Relaxed point defects in Nb3C2 (Fddd)

Each is one defect in a periodic cell, named by the atoms that it adds and removes. Nearby atoms may have rearranged, and its site needn't be the most stable one. Unless it was free, the lattice is the bulk crystal's, which may come from another functional.

One C vacancy (C31Nb48), relaxed in r2SCAN:
79
Lattice="-6.2397 8.9222 0 0 -17.8443 0 0 -13.3832 9.4284" pbc="T T T"
Nb -2.367 -14.444 0.834
C -2.368 -12.268 0.804
Nb -2.318 -10.083 0.838
Nb -5.474 -9.986 0.824
C -5.458 -7.808 0.814
Nb -5.443 -5.639 0.834
Nb -2.364 -5.526 0.837
C -2.314 -3.345 0.804
Nb -2.313 -1.173 0.834
Nb -5.476 -1.053 0.828
C -5.462 1.118 0.814
Nb -5.447 3.297 0.818
C -0.776 -18.963 2.341
C -3.902 -14.498 2.339
Nb -0.819 -12.265 2.347
C -0.776 -10.036 2.337
Nb -0.746 -7.805 2.35
C -3.907 -5.574 2.34
Nb -3.861 -3.342 2.347
Nb -3.93 1.117 2.348
Nb -0.754 -16.734 2.356
C -0.781 -14.498 2.375
Nb -3.873 -12.273 2.373
C -3.901 -10.038 2.379
Nb -3.93 -7.806 2.359
C -0.782 -5.58 2.374
Nb -0.809 -3.347 2.373
C -3.899 -1.111 2.371
Nb -2.361 -19.004 3.884
Nb -5.48 -14.56 3.877
Nb -2.316 -14.446 3.881
C -2.337 -12.268 3.903
Nb -2.358 -10.092 3.881
Nb -5.439 -9.967 3.894
C -5.461 -7.808 3.906
Nb -5.484 -5.646 3.891
Nb -2.325 -5.53 3.885
C -2.344 -3.345 3.906
Nb -5.438 -1.055 3.875
C -5.46 1.117 3.898
C -0.78 -23.425 5.53
Nb -0.804 -21.256 5.54
C -3.902 -18.955 5.529
Nb -3.916 -16.782 5.546
Nb -0.793 -16.683 5.515
C -0.771 -14.492 5.528
Nb -0.803 -12.328 5.545
Nb -3.878 -12.209 5.542
C -3.906 -10.044 5.527
Nb -3.886 -7.855 5.514
Nb -0.763 -7.753 5.547
Nb -3.876 -3.278 5.542
C -2.342 -21.191 7.049
Nb -2.318 -23.432 7.077
Nb -5.425 -18.97 7.066
Nb -2.362 -18.949 7.076
C -5.46 -16.729 7.055
C -2.329 -16.728 7.096
Nb -5.494 -14.489 7.065
Nb -2.283 -14.512 7.075
C -2.339 -12.267 7.055
C -5.462 -12.237 7.091
Nb -5.459 -10.044 7.067
Nb -2.398 -10.022 7.075
C -2.351 -7.808 7.096
Nb -5.464 -5.567 7.069
C -5.459 -3.377 7.092
Nb -0.8 -25.597 8.597
C -0.779 -23.425 8.612
Nb -0.77 -21.252 8.599
Nb -3.911 -21.13 8.605
C -3.902 -18.956 8.614
Nb -3.88 -16.784 8.597
Nb -0.803 -16.682 8.638
C -0.765 -14.503 8.616
Nb -0.76 -12.333 8.602
Nb -3.919 -12.201 8.597
C -3.915 -10.032 8.613
Nb -3.88 -7.854 8.636
